Relaxed point defects in WSe2 (P63/mmc)

Each is one defect in a periodic cell, named by the atoms that it adds and removes. Nearby atoms may have rearranged, and its site needn't be the most stable one. Unless it was free, the lattice is the bulk crystal's, which may come from another functional.

One W vacancy (Se36W17, charge -3, atomic moments summing to 0.8 μB), relaxed in r2SCAN+rVV10:
53
Lattice="9.8993 0 0 4.9497 8.5731 0 0 0 13.1494" pbc="T T T"
Se 1.737 0.897 1.564
Se 4.992 0.939 1.64
Se 3.286 3.822 1.612
Se 6.582 3.804 1.624
Se 9.882 3.807 1.602
Se 8.29 6.631 1.567
Se 11.548 6.666 1.596
Se 4.944 6.76 1.681
Se 8.372 1.036 1.861
W 3.309 1.9 3.241
W 6.568 1.937 3.335
W 4.933 4.777 3.279
W 8.213 4.777 3.271
W 11.512 4.778 3.262
W 6.751 7.612 3.268
W 9.899 7.556 3.279
W 13.084 7.645 3.318
Se 1.627 0.917 4.832
Se 9.87 3.731 4.838
Se 4.913 0.932 4.933
Se 3.265 3.802 4.915
Se 4.959 6.749 4.891
Se 6.572 3.843 4.96
Se 8.283 6.629 4.973
Se 11.518 6.625 4.975
Se 8.135 0.909 5.077
Se 3.301 1.91 8.184
Se 6.606 1.908 8.181
Se 9.907 1.91 8.189
Se 4.953 4.772 8.196
Se 8.257 4.765 8.185
Se 11.548 4.764 8.182
Se 6.605 7.627 8.187
Se 9.903 7.627 8.195
Se 13.202 7.629 8.183
W 1.665 0.957 9.858
W 4.959 0.972 9.856
W 8.252 0.96 9.852
W 3.3 3.816 9.855
W 6.612 3.812 9.858
W 9.908 3.823 9.859
W 4.957 6.685 9.86
W 8.251 6.671 9.859
W 11.565 6.67 9.856
Se 3.303 1.908 11.532
Se 6.609 1.905 11.531
Se 9.904 1.908 11.523
Se 4.954 4.768 11.521
Se 8.255 4.762 11.529
Se 11.552 4.765 11.53
Se 6.606 7.628 11.532
Se 9.907 7.625 11.518
Se 13.201 7.632 11.531

One W vacancy (Se36W17, charge -5, atomic moments summing to 0.8 μB), loosely relaxed in r2SCAN+rVV10:
53
Lattice="9.8993 0 0 4.9497 8.5731 0 0 0 13.1494" pbc="T T T"
Se 4.943 0.935 1.58
Se 3.272 3.793 1.645
Se 6.61 3.805 1.631
Se 9.892 3.852 1.614
Se 8.264 6.688 1.584
Se 11.538 6.687 1.578
Se 1.626 0.962 1.704
Se 8.271 0.976 1.697
Se 4.953 6.708 1.666
W 3.357 1.853 3.292
W 6.53 1.869 3.276
W 4.944 4.761 3.283
W 8.253 4.835 3.266
W 11.524 4.833 3.27
W 6.687 7.589 3.302
W 9.896 7.61 3.283
W 13.116 7.585 3.298
Se 1.685 0.924 4.946
Se 8.265 0.951 4.893
Se 3.267 3.799 4.918
Se 6.625 3.802 4.912
Se 9.891 3.776 4.862
Se 4.952 6.69 4.93
Se 4.96 0.931 4.99
Se 8.281 6.659 4.982
Se 11.526 6.66 4.988
Se 3.295 1.909 8.173
Se 6.608 1.9 8.174
Se 9.906 1.913 8.195
Se 4.952 4.77 8.19
Se 8.249 4.765 8.173
Se 11.549 4.761 8.173
Se 6.6 7.618 8.172
Se 9.905 7.629 8.198
Se 13.195 7.634 8.17
W 1.674 0.938 9.854
W 4.95 0.985 9.859
W 8.244 0.952 9.857
W 3.295 3.809 9.858
W 6.614 3.802 9.856
W 9.898 3.844 9.861
W 4.949 6.691 9.858
W 8.238 6.663 9.857
W 11.572 6.657 9.857
Se 3.294 1.906 11.542
Se 6.61 1.898 11.545
Se 9.907 1.91 11.519
Se 4.955 4.766 11.525
Se 8.243 4.766 11.541
Se 11.551 4.761 11.542
Se 6.602 7.623 11.542
Se 9.906 7.625 11.517
Se 13.197 7.633 11.54

One interstitial Se atom (Se37W18, charge -2), relaxed in r2SCAN+rVV10:
55
Lattice="9.8993 0 0 4.9497 8.5731 0 0 0 13.1494" pbc="T T T"
Se 1.695 0.99 1.844
Se 4.95 0.991 1.805
Se 8.204 0.984 1.843
Se 3.322 3.815 1.808
Se 6.579 3.811 1.81
Se 9.898 3.801 1.772
Se 4.944 6.632 1.844
Se 8.231 6.688 1.771
Se 11.557 6.686 1.774
W 8.243 4.766 3.435
W 11.543 4.761 3.434
W 9.887 7.636 3.431
W 3.316 1.928 3.516
W 6.573 1.931 3.52
W 9.896 1.91 3.47
W 4.95 4.74 3.525
W 6.591 7.628 3.47
W 13.189 7.623 3.471
Se 4.947 0.941 5.146
Se 1.648 0.962 5.135
Se 8.249 0.962 5.132
Se 3.274 3.834 5.146
Se 6.627 3.834 5.148
Se 9.898 3.834 5.1
Se 4.948 6.681 5.134
Se 8.26 6.672 5.094
Se 11.523 6.667 5.095
Se 3.325 1.906 8.048
Se 6.588 1.901 8.049
Se 9.901 1.892 8.01
Se 4.951 4.739 8.043
Se 8.222 4.739 7.995
Se 11.574 4.738 7.996
Se 6.599 7.611 8.011
Se 9.901 7.632 7.997
Se 13.2 7.612 8.007
W 9.899 3.833 9.619
W 8.275 6.642 9.623
W 11.533 6.645 9.626
W 4.961 0.937 9.711
W 8.257 0.944 9.673
W 1.66 0.95 9.672
W 3.306 3.812 9.709
W 6.605 3.807 9.708
W 4.952 6.663 9.672
Se 9.904 1.942 11.299
Se 8.269 4.763 11.333
Se 11.527 4.758 11.335
Se 6.645 7.589 11.3
Se 9.899 7.582 11.337
Se 13.153 7.583 11.299
Se 3.292 1.887 11.369
Se 6.617 1.885 11.372
Se 4.951 4.772 11.371
Se 4.948 8.57 13.146

One interstitial Se atom (Se37W18, charge -1, atomic moments summing to 0.8 μB), relaxed in r2SCAN+rVV10:
55
Lattice="9.8993 0 0 4.9497 8.5731 0 0 0 13.1494" pbc="T T T"
Se 4.966 1.074 1.8
Se 8.203 1.102 1.845
Se 3.333 3.899 1.788
Se 6.596 3.898 1.786
Se 9.912 3.891 1.764
Se 4.959 6.761 1.824
Se 8.252 6.774 1.758
Se 11.568 6.771 1.759
Se 1.729 1.104 1.852
W 11.562 4.85 3.42
W 8.251 4.855 3.42
W 9.904 7.712 3.424
W 3.341 2.022 3.507
W 6.58 2.026 3.509
W 9.911 2.001 3.465
W 4.966 4.836 3.48
W 6.623 7.732 3.452
W 13.188 7.729 3.451
Se 4.964 1.016 5.14
Se 1.67 1.053 5.128
Se 8.258 1.054 5.125
Se 3.303 3.933 5.128
Se 6.624 3.931 5.13
Se 9.912 3.923 5.084
Se 11.545 6.749 5.083
Se 4.962 6.777 5.094
Se 8.271 6.754 5.084
Se 9.887 1.796 8.048
Se 8.225 4.642 8.012
Se 11.545 4.64 8.014
Se 6.59 7.519 8.018
Se 13.178 7.52 8.015
Se 9.884 7.557 8.003
Se 3.304 1.824 8.059
Se 6.577 1.819 8.059
Se 4.937 4.65 8.059
W 8.268 6.547 9.634
W 11.507 6.551 9.636
W 1.66 0.844 9.692
W 8.226 0.841 9.691
W 4.945 0.861 9.719
W 3.286 3.723 9.723
W 6.597 3.718 9.722
W 9.882 3.737 9.662
W 4.937 6.572 9.677
Se 9.889 1.812 11.319
Se 6.646 7.471 11.297
Se 9.882 7.499 11.343
Se 13.12 7.469 11.291
Se 3.281 1.801 11.383
Se 6.596 1.799 11.385
Se 4.937 4.682 11.378
Se 8.252 4.675 11.357
Se 11.515 4.674 11.355
Se 0 0 13.146

One interstitial W atom (Se36W19, charge +4), loosely relaxed in r2SCAN+rVV10:
55
Lattice="9.8993 0 0 4.9497 8.5731 0 0 0 13.1494" pbc="T T T"
W 14.835 8.568 0.006
Se 4.953 0.948 1.637
Se 8.278 1.026 1.627
Se 3.311 3.806 1.62
Se 6.619 3.814 1.62
Se 9.924 3.826 1.637
Se 11.569 6.665 1.633
Se 1.673 0.895 1.679
Se 5.078 6.671 1.662
Se 8.291 6.66 1.65
W 3.316 1.916 3.302
W 6.591 1.908 3.289
W 9.926 1.946 3.325
W 4.955 4.73 3.288
W 8.261 4.751 3.308
W 11.582 4.752 3.298
W 9.925 7.623 3.307
W 13.221 7.619 3.266
W 6.678 7.589 3.377
Se 8.265 0.955 4.944
Se 1.679 0.965 4.989
Se 4.971 0.965 4.966
Se 3.326 3.81 4.971
Se 6.604 3.803 4.964
Se 9.929 3.821 4.983
Se 8.317 6.647 5.008
Se 4.962 6.655 4.959
Se 11.605 6.681 4.953
Se 6.533 1.925 8.137
Se 3.247 1.892 8.186
Se 9.886 1.919 8.182
Se 4.92 4.751 8.159
Se 8.243 4.77 8.18
Se 11.523 4.764 8.17
Se 6.585 7.618 8.197
Se 9.877 7.607 8.177
Se 13.168 7.608 8.155
W 4.923 0.949 9.836
W 8.173 0.984 9.767
W 3.266 3.82 9.843
W 6.588 3.822 9.836
W 4.923 6.627 9.816
W 11.532 6.656 9.841
W 1.63 0.956 9.87
W 9.895 3.842 9.855
W 8.255 6.667 9.854
Se 3.278 1.907 11.51
Se 6.558 1.912 11.492
Se 9.777 1.9 11.482
Se 4.924 4.749 11.506
Se 8.23 4.76 11.522
Se 11.539 4.766 11.523
Se 6.565 7.558 11.517
Se 9.894 7.625 11.507
Se 13.175 7.675 11.461

One interstitial W atom (Se36W19, charge +2), loosely relaxed in r2SCAN+rVV10:
55
Lattice="9.8993 0 0 4.9497 8.5731 0 0 0 13.1494" pbc="T T T"
Se 2.4 1.4 0.712
W 0.674 0.396 1.721
Se 8.087 0.875 1.683
Se 4.795 6.578 1.684
Se 11.434 6.61 1.714
Se 4.946 0.868 1.779
Se 6.517 3.772 1.785
Se 9.78 3.757 1.806
Se 3.216 3.864 1.784
Se 8.132 6.606 1.806
W 3.058 1.774 3.286
W 11.434 4.75 3.417
W 9.824 7.538 3.415
W 13.062 7.547 3.412
W 6.521 1.868 3.464
W 9.694 1.882 3.547
W 4.872 4.725 3.464
W 8.143 4.708 3.478
W 6.465 7.46 3.55
Se 4.769 0.921 5.007
Se 3.177 3.683 5.008
Se 1.53 0.891 5.11
Se 8.092 0.864 5.147
Se 6.484 3.752 5.137
Se 11.457 6.622 5.105
Se 9.835 3.825 5.158
Se 4.782 6.587 5.151
Se 8.225 6.615 5.154
Se 3.365 1.938 8.107
Se 6.679 1.942 8.121
Se 9.95 1.933 8.14
Se 5.026 4.809 8.123
Se 11.58 4.799 8.12
Se 6.653 7.644 8.138
Se 9.95 7.622 8.118
Se 8.304 4.791 8.152
Se 13.247 7.644 8.154
W 5.05 0.962 9.744
W 3.363 3.888 9.743
W 1.711 0.983 9.775
W 8.308 0.984 9.798
W 6.659 3.84 9.8
W 9.961 3.843 9.801
W 5.01 6.701 9.801
W 8.31 6.703 9.801
W 11.593 6.691 9.8
Se 3.427 1.97 11.3
Se 9.955 1.926 11.449
Se 6.65 1.926 11.455
Se 4.999 4.789 11.454
Se 8.302 4.788 11.467
Se 11.612 4.782 11.457
Se 13.247 7.643 11.46
Se 6.652 7.653 11.45
Se 9.953 7.655 11.457

One interstitial W atom (Se36W19, charge +3, atomic moments summing to 0.9 μB), relaxed in r2SCAN+rVV10:
55
Lattice="9.8993 0 0 4.9497 8.5731 0 0 0 13.1494" pbc="T T T"
Se 3.302 3.814 1.649
Se 6.612 3.816 1.639
Se 1.646 0.949 1.706
Se 4.955 0.953 1.652
Se 8.261 0.957 1.695
Se 9.905 3.82 1.666
Se 4.959 6.678 1.697
Se 8.26 6.669 1.668
Se 11.551 6.67 1.669
W 3.323 1.917 3.317
W 6.581 1.919 3.314
W 4.954 4.735 3.313
W 8.246 4.758 3.324
W 11.555 4.758 3.326
W 9.9 7.624 3.326
W 9.897 1.931 3.358
W 6.622 7.601 3.361
W 13.18 7.608 3.355
Se 1.671 0.965 4.992
Se 4.958 0.967 4.987
Se 8.237 0.965 4.994
Se 3.316 3.809 4.986
Se 6.596 3.807 4.987
Se 9.905 3.829 5.001
Se 4.953 6.649 4.994
Se 8.269 6.661 5.003
Se 11.544 6.664 5.001
Se 3.304 1.909 8.141
Se 6.58 1.912 8.14
Se 9.895 1.925 8.149
Se 4.943 4.744 8.141
Se 6.611 7.608 8.149
Se 8.252 4.766 8.156
Se 11.532 4.764 8.157
Se 9.89 7.606 8.156
Se 13.177 7.608 8.151
W 4.948 0.949 9.816
W 1.668 0.965 9.787
W 8.226 0.972 9.782
W 3.294 3.815 9.817
W 6.602 3.816 9.819
W 9.894 3.838 9.83
W 4.952 6.642 9.784
W 8.267 6.654 9.829
W 11.526 6.656 9.826
Se 9.89 1.895 11.446
Se 6.587 7.616 11.448
Se 13.202 7.624 11.436
Se 3.297 1.903 11.474
Se 6.589 1.905 11.475
Se 4.943 4.753 11.477
Se 8.237 4.756 11.503
Se 11.546 4.759 11.493
Se 9.894 7.62 11.491
W -0.001 -0.001 13.146

One interstitial W atom (Se36W19, charge +1, atomic moments summing to 0.8 μB), loosely relaxed in r2SCAN+rVV10:
55
Lattice="9.8993 0 0 4.9497 8.5731 0 0 0 13.1494" pbc="T T T"
Se 2.342 1.363 0.692
Se 8.075 0.865 1.663
Se 4.781 6.57 1.66
Se 11.422 6.6 1.72
W 0.669 0.388 1.806
Se 4.94 0.883 1.767
Se 3.229 3.846 1.774
Se 6.522 3.774 1.795
Se 9.767 3.752 1.806
Se 8.124 6.594 1.806
W 3.104 1.797 3.3
W 11.435 4.726 3.412
W 9.806 7.547 3.41
W 13.062 7.544 3.398
W 6.523 1.865 3.463
W 4.872 4.726 3.465
W 8.15 4.711 3.487
W 9.641 1.911 3.56
W 6.465 7.395 3.563
Se 4.778 0.919 5.019
Se 3.18 3.686 5.021
Se 1.522 0.885 5.068
Se 6.483 3.75 5.135
Se 11.448 6.615 5.085
Se 8.078 0.85 5.154
Se 9.839 3.836 5.174
Se 4.765 6.58 5.16
Se 8.237 6.612 5.172
Se 3.368 1.942 8.105
Se 6.685 1.948 8.119
Se 9.957 1.936 8.135
Se 5.032 4.813 8.12
Se 8.306 4.795 8.147
Se 11.589 4.804 8.116
Se 9.958 7.63 8.118
Se 6.657 7.651 8.134
Se 13.253 7.649 8.153
W 5.054 0.97 9.744
W 3.368 3.89 9.743
W 1.716 0.99 9.777
W 8.313 0.99 9.797
W 6.663 3.846 9.799
W 9.966 3.847 9.794
W 5.016 6.705 9.798
W 8.315 6.707 9.795
W 11.599 6.696 9.799
Se 3.434 1.977 11.308
Se 9.957 1.939 11.444
Se 6.661 7.652 11.445
Se 6.657 1.932 11.454
Se 5.004 4.795 11.453
Se 8.309 4.794 11.462
Se 11.616 4.786 11.455
Se 13.251 7.648 11.461
Se 9.957 7.661 11.455

Se in place of one W atom (Se37W17, charge +2), relaxed in r2SCAN+rVV10:
54
Lattice="9.8993 0 0 4.9497 8.5731 0 0 0 13.1494" pbc="T T T"
Se 8.283 6.7 1.546
Se 1.75 0.812 1.573
Se 4.954 0.941 1.587
Se 3.285 3.799 1.608
Se 9.795 3.96 1.58
Se 11.5 6.634 1.576
Se 4.944 6.666 1.622
Se 8.193 0.878 1.655
Se 6.601 3.778 1.658
W 13.105 7.574 3.223
W 6.51 1.847 3.333
W 3.336 1.885 3.282
Se 10.516 2.269 3.293
W 4.934 4.751 3.282
W 11.543 4.801 3.285
W 8.189 4.892 3.284
W 6.676 7.508 3.283
W 9.884 7.619 3.282
Se 8.165 0.943 4.891
Se 6.596 3.806 4.941
Se 4.918 6.685 4.905
Se 1.731 0.795 4.994
Se 4.898 0.934 4.993
Se 3.281 3.81 4.958
Se 9.821 3.983 5.001
Se 8.288 6.694 5.02
Se 11.539 6.687 4.97
Se 3.295 1.9 8.204
Se 6.597 1.892 8.195
Se 9.889 1.896 8.199
Se 4.943 4.758 8.204
Se 8.245 4.756 8.203
Se 11.543 4.757 8.201
Se 6.59 7.615 8.206
Se 9.894 7.616 8.208
Se 13.195 7.619 8.199
W 8.244 0.949 9.86
W 1.647 0.957 9.86
W 4.954 0.956 9.861
W 3.296 3.808 9.86
W 6.601 3.806 9.855
W 9.901 3.807 9.859
W 4.947 6.672 9.865
W 8.246 6.666 9.86
W 11.554 6.67 9.86
Se 3.292 1.9 11.519
Se 6.599 1.9 11.521
Se 9.888 1.899 11.521
Se 4.944 4.756 11.516
Se 8.241 4.755 11.514
Se 11.544 4.758 11.516
Se 6.594 7.617 11.516
Se 9.894 7.615 11.512
Se 13.189 7.621 11.525

Se in place of one W atom (Se37W17, charge -2), loosely relaxed in r2SCAN+rVV10:
54
Lattice="9.8993 0 0 4.9497 8.5731 0 0 0 13.1494" pbc="T T T"
Se 1.831 0.934 1.548
Se 4.979 0.935 1.536
Se 8.109 0.934 1.564
Se 3.273 3.822 1.639
Se 6.583 3.848 1.619
Se 9.887 3.856 1.619
Se 4.953 6.698 1.633
Se 8.268 6.656 1.63
Se 11.527 6.673 1.588
Se 9.925 1.199 3.293
W 3.445 1.881 3.284
W 6.471 1.932 3.282
W 4.929 4.779 3.281
W 8.238 4.769 3.279
W 11.519 4.819 3.28
W 6.667 7.636 3.284
W 9.913 7.647 3.283
W 13.111 7.586 3.285
Se 3.273 3.823 4.925
Se 6.584 3.848 4.94
Se 9.885 3.844 4.934
Se 4.953 6.694 4.937
Se 8.269 6.651 4.934
Se 1.835 0.932 5.021
Se 4.983 0.932 5.031
Se 8.106 0.933 5.008
Se 11.526 6.667 4.978
Se 3.304 1.907 8.198
Se 6.602 1.907 8.198
Se 9.902 1.908 8.193
Se 4.949 4.765 8.189
Se 8.253 4.761 8.188
Se 11.545 4.761 8.189
Se 6.6 7.617 8.196
Se 9.901 7.62 8.196
Se 13.201 7.622 8.194
W 1.656 0.956 9.859
W 4.956 0.957 9.863
W 8.259 0.957 9.86
W 3.304 3.819 9.859
W 6.603 3.82 9.858
W 9.903 3.816 9.862
W 4.952 6.668 9.859
W 8.254 6.665 9.86
W 11.555 6.668 9.859
Se 3.3 1.907 11.523
Se 6.605 1.908 11.523
Se 9.902 1.905 11.528
Se 4.95 4.764 11.529
Se 8.249 4.759 11.531
Se 11.547 4.761 11.53
Se 6.6 7.617 11.523
Se 9.9 7.615 11.523
Se 13.2 7.619 11.524

Se in place of one W atom (Se37W17, charge +1, atomic moments summing to 0.9 μB), relaxed in r2SCAN+rVV10:
54
Lattice="9.8993 0 0 4.9497 8.5731 0 0 0 13.1494" pbc="T T T"
Se 1.747 0.809 1.574
Se 4.949 0.939 1.586
Se 3.278 3.799 1.613
Se 9.802 3.967 1.579
Se 11.51 6.649 1.584
Se 4.938 6.663 1.63
Se 8.28 6.695 1.551
Se 8.19 0.891 1.653
Se 6.598 3.783 1.653
W 13.117 7.58 3.247
W 3.339 1.873 3.282
W 6.52 1.85 3.313
Se 10.517 2.269 3.292
W 4.929 4.747 3.283
W 11.534 4.809 3.287
W 8.192 4.885 3.286
W 6.67 7.511 3.283
W 9.883 7.618 3.283
Se 8.176 0.934 4.895
Se 6.593 3.801 4.935
Se 4.922 6.677 4.913
Se 1.737 0.798 4.994
Se 4.915 0.934 4.988
Se 3.277 3.803 4.955
Se 9.818 3.981 5.002
Se 8.282 6.693 5.017
Se 11.535 6.682 4.972
Se 3.293 1.901 8.2
Se 6.596 1.895 8.193
Se 9.89 1.898 8.196
Se 4.943 4.759 8.2
Se 8.243 4.757 8.201
Se 11.543 4.757 8.199
Se 6.59 7.615 8.203
Se 9.895 7.618 8.203
Se 13.193 7.619 8.195
W 1.646 0.956 9.86
W 4.951 0.956 9.86
W 8.245 0.951 9.859
W 3.297 3.809 9.859
W 6.598 3.806 9.856
W 9.899 3.808 9.858
W 4.944 6.67 9.861
W 8.247 6.668 9.859
W 11.552 6.669 9.859
Se 3.292 1.901 11.52
Se 6.596 1.899 11.523
Se 9.89 1.9 11.523
Se 4.944 4.757 11.519
Se 8.241 4.756 11.516
Se 11.543 4.758 11.518
Se 6.592 7.617 11.517
Se 9.895 7.616 11.516
Se 13.19 7.62 11.525

W in place of one Se atom (Se35W19, charge +2), relaxed in r2SCAN+rVV10:
54
Lattice="9.8993 0 0 4.9497 8.5731 0 0 0 13.1494" pbc="T T T"
Se 1.663 0.95 1.66
Se 4.955 0.956 1.668
Se 8.248 0.95 1.663
Se 3.302 3.811 1.663
Se 6.603 3.811 1.663
Se 9.905 3.821 1.662
Se 4.953 6.671 1.664
Se 8.252 6.67 1.668
Se 11.557 6.671 1.668
W 3.298 1.905 3.33
W 6.601 1.905 3.331
W 9.902 1.903 3.306
W 4.948 4.759 3.325
W 8.246 4.757 3.328
W 11.551 4.759 3.33
W 6.594 7.618 3.33
W 9.9 7.617 3.329
W 13.202 7.619 3.333
Se 1.638 0.965 4.987
Se 4.955 0.956 4.986
Se 8.276 0.968 4.99
Se 3.306 3.813 4.984
Se 6.601 3.814 4.985
Se 9.904 3.794 4.987
Se 4.954 6.665 4.985
Se 8.252 6.669 4.985
Se 11.555 6.67 4.988
Se 3.285 1.908 8.123
Se 6.616 1.915 8.128
W 9.862 1.883 8.092
Se 8.239 4.723 8.114
Se 11.554 4.735 8.122
Se 4.946 4.752 8.102
Se 6.567 7.619 8.115
Se 9.899 7.612 8.11
Se 13.228 7.618 8.128
W 4.955 0.944 9.785
W 1.575 0.984 9.774
W 8.319 0.983 9.805
W 9.898 3.727 9.778
W 3.329 3.82 9.786
W 6.574 3.824 9.794
W 4.956 6.628 9.794
W 8.256 6.665 9.773
W 11.551 6.667 9.784
Se 3.299 1.914 11.438
Se 11.567 4.746 11.441
Se 8.229 4.755 11.443
Se 6.591 7.593 11.442
Se 9.892 7.606 11.44
Se 6.586 1.919 11.453
Se 4.946 4.752 11.477
Se 13.212 7.585 11.454
Se 9.901 1.899 11.571

W in place of one Se atom (Se35W19, charge -2), relaxed in r2SCAN+rVV10:
54
Lattice="9.8993 0 0 4.9497 8.5731 0 0 0 13.1494" pbc="T T T"
Se 1.642 0.936 1.611
Se 4.942 0.928 1.625
Se 8.24 0.926 1.625
Se 3.286 3.783 1.639
Se 6.587 3.783 1.625
Se 9.897 3.784 1.61
Se 4.933 6.636 1.626
Se 8.238 6.641 1.642
Se 11.541 6.643 1.621
W 3.277 1.864 3.298
W 6.582 1.884 3.294
W 9.903 1.888 3.284
W 4.94 4.737 3.295
W 8.246 4.708 3.287
W 11.521 4.735 3.298
W 6.566 7.613 3.286
W 9.898 7.595 3.289
W 13.185 7.58 3.293
Se 8.235 6.644 4.936
Se 1.623 0.945 4.977
Se 4.945 0.923 4.957
Se 8.248 0.932 4.955
Se 3.287 3.783 4.96
Se 6.588 3.785 4.96
Se 9.896 3.766 4.98
Se 4.939 6.643 4.959
Se 11.537 6.644 4.961
Se 3.279 1.879 8.044
Se 6.654 1.936 8.132
Se 4.933 4.763 8.118
Se 8.184 4.806 8.141
Se 11.501 4.768 8.051
Se 6.589 7.552 8.135
Se 13.243 7.667 8.136
Se 9.865 7.611 8.167
W 10.544 2.292 8.47
W 8.371 1.039 9.736
W 3.279 3.811 9.731
W 4.939 0.953 9.8
W 6.577 3.852 9.812
W 4.968 6.642 9.816
W 11.536 6.675 9.798
W 1.723 0.725 9.896
W 9.74 4.01 9.905
W 8.203 6.659 9.873
Se 6.633 1.891 11.417
Se 13.196 7.673 11.416
Se 3.309 1.916 11.461
Se 9.955 1.948 11.462
Se 4.873 4.723 11.454
Se 11.564 4.787 11.466
Se 9.921 7.643 11.479
Se 8.1 4.797 11.623
Se 6.545 7.496 11.628

W in place of one Se atom (Se35W19, charge +1, atomic moments summing to 0.9 μB), relaxed in r2SCAN+rVV10:
54
Lattice="9.8993 0 0 4.9497 8.5731 0 0 0 13.1494" pbc="T T T"
Se 1.663 0.949 1.654
Se 8.247 0.95 1.655
Se 4.956 0.956 1.661
Se 3.302 3.811 1.658
Se 6.603 3.811 1.658
Se 9.905 3.821 1.655
Se 4.953 6.669 1.659
Se 8.253 6.669 1.662
Se 11.556 6.67 1.661
W 3.299 1.903 3.325
W 6.601 1.904 3.325
W 9.902 1.903 3.299
W 4.948 4.758 3.321
W 8.247 4.757 3.323
W 11.551 4.759 3.324
W 6.595 7.616 3.324
W 9.901 7.617 3.323
W 13.202 7.618 3.326
Se 1.639 0.963 4.98
Se 4.955 0.954 4.983
Se 8.274 0.965 4.982
Se 3.305 3.811 4.982
Se 6.602 3.812 4.982
Se 9.904 3.794 4.981
Se 4.954 6.666 4.982
Se 8.253 6.669 4.982
Se 11.555 6.67 4.984
W 9.882 1.907 8.03
Se 3.274 1.903 8.133
Se 6.626 1.921 8.142
Se 8.242 4.712 8.125
Se 11.544 4.726 8.132
Se 4.944 4.754 8.11
Se 6.56 7.629 8.126
Se 9.899 7.611 8.118
Se 13.238 7.626 8.142
W 4.953 0.944 9.794
W 1.57 0.974 9.798
W 8.346 1 9.799
W 9.886 3.731 9.803
W 3.327 3.817 9.791
W 6.57 3.825 9.799
W 4.956 6.628 9.8
W 8.255 6.664 9.78
W 11.552 6.665 9.791
Se 3.297 1.908 11.441
Se 6.581 1.909 11.448
Se 11.563 4.747 11.444
Se 9.894 7.606 11.443
Se 4.944 4.753 11.488
Se 8.228 4.759 11.458
Se 6.597 7.595 11.458
Se 13.201 7.591 11.451
Se 9.895 1.894 11.569

W in place of one Se atom (Se35W19, charge -1, atomic moments summing to 0.8 μB), relaxed in r2SCAN+rVV10:
54
Lattice="9.8993 0 0 4.9497 8.5731 0 0 0 13.1494" pbc="T T T"
Se 1.641 0.929 1.62
Se 4.938 0.93 1.625
Se 8.236 0.927 1.62
Se 3.284 3.784 1.634
Se 6.582 3.785 1.627
Se 9.889 3.789 1.62
Se 4.932 6.639 1.627
Se 8.24 6.644 1.629
Se 11.539 6.644 1.623
W 3.28 1.87 3.295
W 6.584 1.878 3.291
W 9.885 1.878 3.279
W 4.932 4.734 3.295
W 8.233 4.729 3.286
W 11.527 4.736 3.295
W 6.578 7.594 3.286
W 9.888 7.594 3.289
W 13.182 7.591 3.29
Se 8.237 6.645 4.945
Se 1.624 0.931 4.956
Se 4.942 0.927 4.955
Se 8.244 0.932 4.951
Se 3.283 3.783 4.956
Se 6.588 3.785 4.953
Se 9.884 3.774 4.957
Se 4.937 6.645 4.953
Se 11.537 6.647 4.956
Se 3.267 1.87 8.083
Se 6.656 1.938 8.132
Se 4.932 4.759 8.123
Se 8.183 4.804 8.139
Se 11.498 4.767 8.086
Se 6.594 7.547 8.136
Se 13.25 7.668 8.133
Se 9.869 7.612 8.172
W 10.517 2.277 8.442
W 8.371 1.036 9.737
W 3.282 3.809 9.747
W 4.951 0.959 9.802
W 6.582 3.853 9.814
W 4.97 6.643 9.814
W 11.55 6.683 9.8
W 1.732 0.721 9.897
W 9.74 4.019 9.906
W 8.205 6.652 9.873
Se 6.641 1.894 11.42
Se 13.204 7.676 11.419
Se 3.316 1.914 11.466
Se 9.962 1.95 11.45
Se 4.879 4.728 11.458
Se 11.568 4.788 11.468
Se 9.923 7.641 11.477
Se 8.107 4.798 11.626
Se 6.551 7.494 11.625
